Relaxed crystal structures

Cs2PbGe (I41cd), relaxed in r2SCAN+rVV10:
{"group": "I4_1cd", "cell": {"a": 11.863, "c": 19.265}, "sites": [["Cs", "16b", 0.856, 0.2498, 0.875], ["Cs", "16b", 0.6168, 0.1185, 1.0031], ["Ge", "16b", 0.0936, 0.0561, 0.9473], ["Pb", "16b", 0.0646, 0.8897, 0.0526]]}

CsGe (C2/c), relaxed in r2SCAN+rVV10:
{"group": "C2/c", "cell": {"a": 14.461, "b": 7.309, "c": 13.234, "beta": 115.83}, "sites": [["Cs", "8f", 0.3566, 0.663, 0.3499], ["Cs", "8f", 0.642, 0.916, 0.468], ["Ge", "8f", 0.4349, 0.18, 0.2937], ["Ge", "8f", 0.577, 0.4204, 0.3486]]}

Cs2PbGe (C2), relaxed in r2SCAN+rVV10:
{"group": "C2", "cell": {"a": 14.792, "b": 7.634, "c": 13.745, "beta": 114.9}, "sites": [["Cs", "4c", 0.3541, 0.663, 0.0917], ["Cs", "4c", 0.6324, 0.9177, 0.1954], ["Cs", "4c", 0.6355, 0.3279, 0.381], ["Cs", "4c", 0.3448, 0.0783, 0.2711], ["Ge", "4c", 0.4362, 0.1982, 0.0439], ["Ge", "4c", 0.5741, 0.4274, 0.0944], ["Pb", "4c", 0.5737, 0.8381, 0.4447], ["Pb", "4c", 0.4074, 0.562, 0.3906]]}

Rb2PbGe (C2), relaxed in r2SCAN+rVV10:
{"group": "C2", "cell": {"a": 14.196, "b": 7.424, "c": 13.287, "beta": 115.18}, "sites": [["Rb", "4c", 0.3536, 0.663, 0.0944], ["Rb", "4c", 0.6295, 0.9178, 0.1916], ["Rb", "4c", 0.634, 0.3315, 0.38], ["Rb", "4c", 0.3446, 0.0805, 0.2742], ["Ge", "4c", 0.4344, 0.2021, 0.0468], ["Ge", "4c", 0.5784, 0.4376, 0.0973], ["Pb", "4c", 0.576, 0.8427, 0.4414], ["Pb", "4c", 0.4022, 0.5584, 0.3878]]}

Cs3RbPb2Ge2 (C2), relaxed in r2SCAN+rVV10:
{"group": "C2", "cell": {"a": 14.688, "b": 7.564, "c": 13.68, "beta": 115.29}, "sites": [["Cs", "4c", 0.3532, 0.663, 0.0925], ["Cs", "4c", 0.6352, 0.9045, 0.1938], ["Cs", "4c", 0.6347, 0.3167, 0.3785], ["Rb", "4c", 0.3485, 0.0657, 0.2797], ["Ge", "4c", 0.4389, 0.1923, 0.0478], ["Ge", "4c", 0.5775, 0.4234, 0.0935], ["Pb", "4c", 0.5737, 0.8287, 0.4431], ["Pb", "4c", 0.4061, 0.5506, 0.3905]]}

Cs3RbPb2Ge2 (C2), relaxed in r2SCAN:
{"group": "C2", "cell": {"a": 15.116, "b": 7.686, "c": 14.011, "beta": 117.26}, "sites": [["Cs", "4c", 0.353, 0.663, 0.0921], ["Cs", "4c", 0.6301, 0.9241, 0.1953], ["Cs", "4c", 0.6319, 0.3324, 0.3797], ["Rb", "4c", 0.3438, 0.0707, 0.2815], ["Ge", "4c", 0.4386, 0.2153, 0.0426], ["Ge", "4c", 0.5761, 0.4445, 0.0949], ["Pb", "4c", 0.5709, 0.837, 0.4443], ["Pb", "4c", 0.4055, 0.5617, 0.3903]]}

Cs3RbPb2Ge2 (I-42d), relaxed in r2SCAN+rVV10:
{"group": "I-42d", "cell": {"a": 11.707, "c": 19.215}, "sites": [["Rb", "8d", 0.8545, 0.25, 0.125], ["Cs", "8d", 0.3642, 0.25, 0.125], ["Cs", "16e", 0.6069, 0.1287, 0.0072], ["Pb", "16e", 0.0652, 0.8862, 0.9431], ["Ge", "16e", 0.0571, 0.094, 0.4527]]}
